Relaxed point defects in LaBiO3 (R3c)

Each is one defect in a periodic cell, named by the atoms that it adds and removes. Nearby atoms may have rearranged, and its site needn't be the most stable one. Unless it was free, the lattice is the bulk crystal's, which may come from another functional.

Mn in place of one Bi atom (Bi11La12MnO36, atomic moments summing to 3.8 μB), loosely relaxed in r2SCAN:
60
Lattice="-3.1715 1.8311 -9.8322 -6.343 -7.3243 -4.9161 -9.5145 5.4932 0" pbc="T T T"
Bi -12.795 -3.557 -14.057
O -13.675 -1.319 -13.07
O -17.601 -0.05 -12.781
O -10.435 -4.298 -12.644
La -9.515 -2.091 -12.262
La -15.955 -1.676 -12.294
Bi -12.612 0.035 -11.59
Bi -6.332 -0.096 -11.476
O -11.666 2.177 -10.686
O -14.348 3.489 -10.563
O -11.889 5.172 -10.565
O -11.202 -1.909 -10.506
O -8.725 -0.378 -10.45
O -15.047 -0.351 -10.428
O -8.673 -3.287 -10.317
La -9.505 1.817 -9.89
La -6.404 -3.693 -9.837
La -3.258 1.819 -9.78
Bi -12.724 3.711 -9.098
Bi -9.514 -1.817 -8.972
Bi -15.544 -1.851 -8.932
O -4.132 0.13 -8.231
O -11.005 -3.746 -8.132
O -13.502 -2.045 -8.119
O -7.177 -5.134 -7.977
O -7.183 -2.139 -7.98
O -10.409 0.548 -8.004
O -14.212 1.829 -7.974
O -7.757 1.876 -7.95
O -10.243 3.446 -7.991
La -6.296 0.021 -7.388
La -12.653 0.117 -7.405
Bi -12.674 -3.663 -6.681
Mn -3.262 1.561 -6.709
Bi -9.469 1.975 -6.57
Bi -6.386 -3.662 -6.526
O -8.821 -3.947 -5.715
O -11.797 -1.358 -5.659
O -11.704 5.765 -5.721
O -5.02 1.389 -5.623
O -8.583 4.123 -5.607
O -5.496 -1.5 -5.497
O -14.428 -0.023 -5.451
O -7.936 0.041 -5.527
O -11.946 1.551 -5.519
La -6.113 3.476 -5.156
La -9.546 -1.765 -5.079
La -3.174 -1.691 -4.968
Bi -12.684 0.08 -4.12
Bi -6.354 -0.177 -4.02
O -7.207 2.319 -3.259
O -7.728 -1.982 -3.197
O -10.197 -0.312 -3.222
O -11.034 3.585 -3.141
O -4.075 -3.391 -3.019
O -4.025 -0.443 -3.032
La -3.141 1.764 -2.664
La -9.473 1.839 -2.595
O -2.318 0.475 -0.671
O -4.925 1.811 -0.748

Mn in place of one Bi atom (Bi11La12MnO36, charge -2, atomic moments summing to 3.8 μB), loosely relaxed in r2SCAN:
60
Lattice="-3.1715 1.8311 -9.8322 -6.343 -7.3243 -4.9161 -9.5145 5.4932 0" pbc="T T T"
O -16.875 -0.128 -13.427
O -10.026 -3.883 -13.147
O -13.519 -1.468 -12.825
La -9.469 -1.819 -12.254
Bi -12.724 -0.016 -11.396
Bi -6.335 0.005 -11.444
O -14.437 3.571 -10.51
O -11.953 5.076 -10.515
O -8.68 -3.242 -10.391
O -11.21 -1.843 -10.399
O -15.028 -0.394 -10.445
O -8.669 -0.352 -10.398
O -11.87 2.235 -10.424
La -9.54 1.838 -9.952
La -6.424 -3.726 -9.928
La -12.73 -3.632 -9.827
Bi -9.529 -1.852 -8.95
Bi -12.811 3.61 -9.004
Bi -6.284 3.397 -8.794
O -14.154 1.754 -8.197
O -7.781 1.804 -8.204
O -7.093 -2.204 -8.051
O -10.41 0.448 -8.111
O -4.232 0.525 -8.084
O -7.217 -5.115 -8.048
O -11.032 -3.697 -8.006
O -13.485 -2.175 -8.048
O -10.328 3.325 -8.042
La -12.699 -0.003 -7.554
La -9.527 -5.45 -7.358
La -6.432 -0.05 -7.429
La -9.541 5.483 -7.361
Mn -4.284 2.165 -6.916
Bi -6.394 -3.708 -6.57
Bi -9.717 1.85 -6.566
O -8.567 -3.826 -5.786
O -11.842 1.689 -5.789
O -11.59 -1.27 -5.691
O -14.284 -0.093 -5.733
O -5.491 -1.417 -5.536
O -8.012 -0.054 -5.515
O -5.463 1.51 -5.515
O -8.671 3.976 -5.464
O -11.161 5.428 -5.519
La -3.182 -1.732 -4.963
La -15.737 -1.883 -4.926
La -9.448 -1.888 -4.887
Bi -12.671 -0.121 -4.206
Bi -6.335 -0.023 -4.062
Bi -9.545 5.457 -4.045
O -4.078 -3.192 -3.07
O -3.962 -0.323 -3.053
O -11.004 3.586 -3.096
O -7.769 -1.804 -3.007
O -10.363 -0.388 -3.022
O -7.245 2.227 -3.047
La -9.545 1.806 -2.497
Bi -6.334 3.602 -1.584
O -5.041 1.801 -0.825
O -2.256 0.435 -0.633

Mn in place of one Bi atom (Bi11La12MnO36, charge -4, atomic moments summing to 3.9 μB), relaxed in r2SCAN:
60
Lattice="-3.1715 1.8311 -9.8322 -6.343 -7.3243 -4.9161 -9.5145 5.4932 0" pbc="T T T"
La -18.977 -0.013 -14.664
Bi -12.633 -3.618 -13.992
O -16.852 0.057 -13.351
O -13.702 -1.354 -13.01
O -10.281 -4.169 -12.882
La -9.561 -2.063 -11.969
Bi -12.741 -0.121 -11.474
Bi -6.286 -0.155 -11.419
O -11.614 -2.006 -10.802
O -14.376 3.419 -10.63
O -11.719 2.253 -10.542
O -11.894 5.144 -10.491
O -8.723 -3.856 -10.444
O -14.956 -0.357 -10.402
O -8.616 -0.347 -10.283
La -6.451 -3.763 -9.881
La -9.512 1.889 -9.896
Bi -12.873 3.804 -9.042
O -4.624 0.129 -8.784
Bi -9.414 -1.626 -8.541
O -10.51 0.488 -8.19
O -7.215 -2.127 -8.051
O -14.294 1.874 -8.055
O -13.091 -2.159 -8.037
O -10.173 3.384 -8.005
O -7.192 -5.057 -7.931
O -10.85 -3.683 -7.893
O -7.8 1.799 -7.947
La -12.771 0.097 -7.552
La -9.459 -5.51 -7.503
La -6.331 0.084 -7.31
La -9.714 5.606 -7.189
Bi -9.623 1.902 -6.552
O -12.095 5.551 -6.636
Bi -6.308 -3.692 -6.481
Bi -12.514 -3.554 -6.484
Mn -3.369 1.905 -6.385
O -11.954 1.77 -5.858
O -11.611 -1.163 -5.742
O -14.378 0.055 -5.661
O -8.725 -3.921 -5.57
O -5.436 -1.447 -5.5
O -5.258 1.466 -5.45
O -7.918 0.1 -5.313
O -8.738 3.85 -5.33
La -12.586 3.896 -5.073
La -9.432 -1.739 -4.933
La -6.35 3.568 -4.883
Bi -12.602 0.038 -4.187
Bi -6.247 -0.156 -3.935
Bi -9.734 5.33 -3.831
O -10.264 -0.315 -3.188
O -11.016 3.408 -3.157
O -7.676 -1.955 -3.105
O -3.869 -0.424 -3.089
O -7.024 2.236 -2.917
O -4.147 -3.405 -2.836
La -9.346 1.77 -2.511
O -2.152 0.588 -0.739
O -4.776 1.737 -0.69

Mn in place of one Bi atom (Bi11La12MnO36, charge -3, atomic moments summing to 4.7 μB), relaxed in r2SCAN:
60
Lattice="-3.1715 1.8311 -9.8322 -6.343 -7.3243 -4.9161 -9.5145 5.4932 0" pbc="T T T"
La -18.94 -0.049 -14.659
Bi -12.645 -3.632 -13.244
O -10.286 -3.805 -13.135
O -16.972 0.083 -13.124
O -13.626 -1.454 -13.001
La -9.479 -1.771 -12.294
Mn -9.993 -5.158 -11.442
Bi -12.754 -0.021 -11.425
O -14.394 3.496 -10.593
O -8.915 -3.517 -10.515
O -15.128 -0.407 -10.497
O -11.952 5.011 -10.463
O -8.669 -0.516 -10.406
O -11.831 2.096 -10.418
O -11.275 -1.742 -10.23
La -15.993 1.74 -10.033
La -9.479 1.673 -9.864
La -12.783 -3.588 -9.802
Bi -12.822 3.453 -9.045
Bi -9.553 -1.977 -8.928
O -14.102 1.594 -8.382
O -6.891 -2.104 -8.186
O -7.291 -4.985 -8.141
O -7.78 1.795 -8.13
O -10.341 3.268 -8.059
O -13.625 -2.187 -8.02
O -10.301 0.27 -7.971
O -11.042 -3.675 -7.926
O -4.138 0.664 -7.881
La -12.676 -0.104 -7.542
La -6.325 0.073 -7.355
La -9.638 5.502 -7.381
La -9.485 -5.474 -6.964
Bi -6.361 -3.615 -6.698
Bi -9.705 1.867 -6.525
O -8.447 -3.536 -5.947
O -11.901 1.694 -5.906
O -14.289 -0.122 -5.69
O -11.646 -1.294 -5.624
O -11.26 5.478 -5.576
O -5.517 -1.344 -5.532
O -8.758 4.037 -5.489
O -7.958 0.099 -5.424
O -5.373 1.586 -5.42
La -3.239 -1.747 -5.05
La -9.426 -1.727 -4.944
Bi -12.708 -0.035 -4.19
Bi -9.653 5.499 -4.051
Bi -6.206 0.129 -4
O -11.021 3.437 -3.273
O -4.154 -3.208 -3.213
O -3.917 -0.3 -3.126
O -7.29 2.255 -3.112
O -7.853 -1.872 -2.97
O -10.333 -0.375 -3.036
La -9.521 1.786 -2.523
Bi -3.033 -1.791 -1.72
Bi -6.374 3.527 -1.577
O -1.851 0.075 -1.156
O -5.318 1.628 -1.047

Mn in place of one Bi atom (Bi11La12MnO36, charge -1, atomic moments summing to 4.7 μB), loosely relaxed in r2SCAN:
60
Lattice="-3.1715 1.8311 -9.8322 -6.343 -7.3243 -4.9161 -9.5145 5.4932 0" pbc="T T T"
La -9.536 -5.476 -14.657
Bi -12.691 -3.644 -13.994
O -13.622 -1.362 -12.986
O -10.459 -4.095 -12.875
O -17.319 0.038 -12.945
La -9.542 -2.015 -12.297
La -15.906 -1.718 -12.348
Bi -12.636 0.016 -11.532
O -11.714 2.23 -10.59
O -11.224 -1.876 -10.455
O -8.71 -0.377 -10.462
O -15.059 -0.341 -10.46
O -14.38 3.545 -10.537
O -11.922 5.164 -10.52
O -8.701 -3.316 -10.368
La -6.413 -3.693 -9.902
La -9.489 1.832 -9.905
Bi -12.708 3.679 -9.078
Bi -15.842 -1.809 -9.018
Bi -9.512 -1.823 -8.99
O -11.028 -3.709 -8.06
O -13.511 -2.144 -8.079
O -7.243 -5.084 -8.017
O -7.137 -2.132 -8.02
O -4.01 0.228 -8.031
O -10.421 0.476 -8.045
O -14.217 1.766 -8.048
O -7.79 1.811 -7.993
O -10.283 3.387 -8.028
La -12.689 0.037 -7.458
La -6.279 0.028 -7.408
Mn -3.2 1.585 -6.657
Bi -6.359 -3.66 -6.573
Bi -12.705 -3.635 -6.62
Bi -9.528 1.898 -6.592
O -8.761 -3.98 -5.644
O -5.454 -1.457 -5.552
O -11.775 -1.396 -5.633
O -14.396 -0.036 -5.558
O -7.953 -0.004 -5.556
O -11.938 1.547 -5.636
O -8.658 4.094 -5.575
O -11.357 5.664 -5.556
O -5.269 1.43 -5.499
La -9.493 -1.798 -5.008
La -6.279 3.607 -5.034
La -12.675 3.727 -5.012
Bi -12.704 0.008 -4.143
Bi -6.277 -0.026 -4.091
O -10.231 -0.322 -3.169
O -7.224 2.269 -3.182
O -11.034 3.568 -3.177
O -4.096 -3.324 -3.087
O -7.799 -1.99 -3.14
O -3.986 -0.39 -3.096
La -9.494 1.835 -2.558
La -3.195 1.814 -2.586
Bi -3.183 -1.896 -1.679
O -2.294 0.411 -0.667
O -4.885 1.763 -0.743

Mn in place of one Bi atom (Bi11La12MnO36, charge +1, atomic moments summing to 2.9 μB), loosely relaxed in r2SCAN:
60
Lattice="-3.1715 1.8311 -9.8322 -6.343 -7.3243 -4.9161 -9.5145 5.4932 0" pbc="T T T"
Bi -12.765 -3.583 -14.074
O -13.675 -1.312 -13.065
O -17.597 -0.055 -12.853
O -10.37 -4.283 -12.751
La -9.49 -2.119 -12.272
La -15.988 -1.692 -12.309
Bi -12.68 -0.034 -11.584
Bi -6.349 -0.074 -11.46
O -11.221 -1.957 -10.531
O -8.758 -0.398 -10.464
O -15.013 -0.345 -10.469
O -11.714 2.239 -10.522
O -14.348 3.528 -10.534
O -11.904 5.176 -10.527
O -8.676 -3.334 -10.34
La -6.394 -3.678 -9.84
La -9.478 1.797 -9.848
Bi -12.657 3.632 -9.098
Bi -9.532 -1.853 -8.992
Bi -15.514 -1.842 -8.938
O -11.036 -3.767 -8.13
O -13.523 -2.061 -8.113
O -7.161 -5.131 -7.977
O -7.176 -2.125 -7.981
O -4.027 0.361 -8.039
O -10.376 0.507 -7.973
O -14.194 1.825 -7.984
O -10.288 3.412 -7.975
O -7.762 1.861 -7.934
La -12.647 0.111 -7.404
La -6.312 0.029 -7.329
Mn -3.306 1.528 -6.849
Bi -6.387 -3.655 -6.531
Bi -9.486 1.963 -6.528
O -4.908 1.485 -5.756
O -11.78 5.832 -5.802
O -8.829 -3.952 -5.732
O -11.799 -1.348 -5.644
O -8.602 4.124 -5.616
O -5.515 -1.475 -5.459
O -14.394 0.005 -5.476
O -7.923 0.045 -5.504
O -11.913 1.561 -5.507
La -6.133 3.447 -5.15
La -9.552 -1.773 -5.105
La -6.376 -7.286 -4.974
La -3.186 -1.679 -4.965
Bi -12.668 0.088 -4.107
Bi -6.448 -0.292 -3.913
O -7.725 -2.006 -3.222
O -10.168 -0.318 -3.197
O -7.238 2.296 -3.221
O -11.037 3.635 -3.13
O -4.064 -3.367 -3.034
O -4.045 -0.438 -3.037
La -3.144 1.768 -2.702
La -9.515 1.863 -2.574
Bi -6.333 3.617 -1.735
O -2.312 0.46 -0.693
O -4.924 1.792 -0.741

Mn in place of one Bi atom (Bi11La12MnO36, charge +3, atomic moments summing to 1 μB), loosely relaxed in r2SCAN:
60
Lattice="-3.1715 1.8311 -9.8322 -6.343 -7.3243 -4.9161 -9.5145 5.4932 0" pbc="T T T"
Bi -12.677 -3.55 -14.122
O -13.592 -1.304 -13.144
O -17.799 -0.317 -12.675
La -9.354 -2.076 -12.44
La -15.796 -1.697 -12.432
O -10.423 -4.438 -12.144
Bi -12.508 -0.129 -11.601
Bi -6.292 -0.067 -11.394
O -11.239 -1.867 -10.716
O -11.65 2.225 -10.583
O -8.526 -3.145 -10.466
O -15.092 -0.367 -10.536
O -8.688 -0.31 -10.495
O -14.31 3.513 -10.511
O -11.855 5.183 -10.513
La -9.393 1.858 -9.904
La -15.859 1.793 -9.826
La -12.685 7.298 -9.81
Bi -9.497 -1.819 -9.11
Bi -12.571 3.592 -9.134
Bi -15.452 -1.848 -8.991
O -10.986 -3.833 -8.3
O -13.452 -1.97 -8.148
O -7.307 -2.214 -7.964
O -10.293 0.567 -8.004
O -10.255 3.471 -8.014
O -7.063 -5.258 -7.935
O -4.1 0.2 -7.878
O -14.189 1.781 -7.874
O -7.703 1.964 -7.945
La -12.505 0.17 -7.454
La -6.48 -0.06 -7.43
Bi -12.633 -3.671 -6.827
Mn -3.457 1.343 -6.74
Bi -9.407 2.049 -6.563
Bi -6.436 -3.718 -6.479
O -8.661 -3.933 -5.79
O -8.487 4.174 -5.76
O -5.295 1.167 -5.659
O -11.94 -1.34 -5.644
O -8.001 0.007 -5.602
O -11.988 1.517 -5.489
O -5.611 -1.701 -5.425
O -2.641 0.693 -5.361
La -6.08 3.423 -5.335
La -9.55 -1.753 -5.16
O -5.587 -5.1 -4.897
La -3.27 -1.774 -4.875
Bi -6.405 -0.149 -4.064
Bi -12.466 0.089 -4.001
O -10.361 -0.19 -3.355
O -7.278 2.372 -3.36
O -7.783 -1.971 -3.284
O -11.018 3.674 -3.143
O -3.903 -3.344 -3.011
O -4.081 -0.471 -2.978
La -3.086 1.69 -2.799
La -9.508 1.9 -2.593
O -4.774 1.853 -0.755
O -2.206 0.407 -0.602

Mn in place of one Bi atom (Bi11La12MnO36, charge +5, atomic moments summing to 2.8 μB), loosely relaxed in r2SCAN:
60
Lattice="-3.1715 1.8311 -9.8322 -6.343 -7.3243 -4.9161 -9.5145 5.4932 0" pbc="T T T"
Bi -12.683 -3.605 -14.073
O -13.531 -1.361 -13.123
O -17.849 -0.382 -12.662
La -9.383 -2.138 -12.555
La -15.793 -1.663 -12.425
O -10.446 -4.457 -12.192
Bi -12.485 -0.117 -11.583
Bi -6.247 -0.089 -11.387
O -11.117 -1.781 -10.739
O -11.671 2.261 -10.604
O -8.501 -3.049 -10.52
O -15.125 -0.336 -10.513
O -14.408 3.686 -10.463
O -11.813 5.186 -10.498
O -5.498 1.925 -10.252
O -8.101 -0.187 -9.926
La -9.351 1.907 -9.91
La -6.362 -3.673 -9.831
La -3.185 1.766 -9.759
Bi -9.471 -1.853 -9.081
Bi -12.493 3.644 -9.109
Bi -15.421 -1.84 -8.981
O -10.926 -3.823 -8.357
O -13.367 -1.98 -8.235
O -10.292 0.644 -8.061
O -10.298 3.513 -8.062
O -7.123 -5.242 -7.894
O -7.337 -2.306 -7.876
O -4.15 0.138 -7.877
O -7.719 2.16 -7.91
O -14.269 1.757 -7.752
La -6.592 0.01 -7.677
La -12.481 0.178 -7.478
Bi -12.592 -3.647 -6.883
Mn -3.554 1.298 -6.734
Bi -9.457 2.089 -6.554
Bi -6.488 -3.729 -6.497
O -8.509 -3.965 -5.753
O -5.356 1.157 -5.783
O -8.517 4.198 -5.75
O -11.87 -1.338 -5.689
O -8.033 -0.005 -5.726
O -11.971 1.524 -5.498
O -5.727 -1.957 -5.392
La -6.077 3.448 -5.386
O -2.769 0.685 -5.322
La -9.511 -1.796 -5.164
O -5.784 -5.031 -4.991
La -3.341 -1.823 -4.877
Bi -6.467 -0.153 -4.195
Bi -12.392 0.062 -4.026
O -10.349 -0.172 -3.362
O -7.237 2.361 -3.411
O -7.774 -1.901 -3.258
O -11.015 3.693 -3.149
O -3.918 -3.375 -2.985
O -4.15 -0.531 -2.917
La -3.133 1.645 -2.844
La -9.462 1.92 -2.592
O -4.708 1.887 -0.776
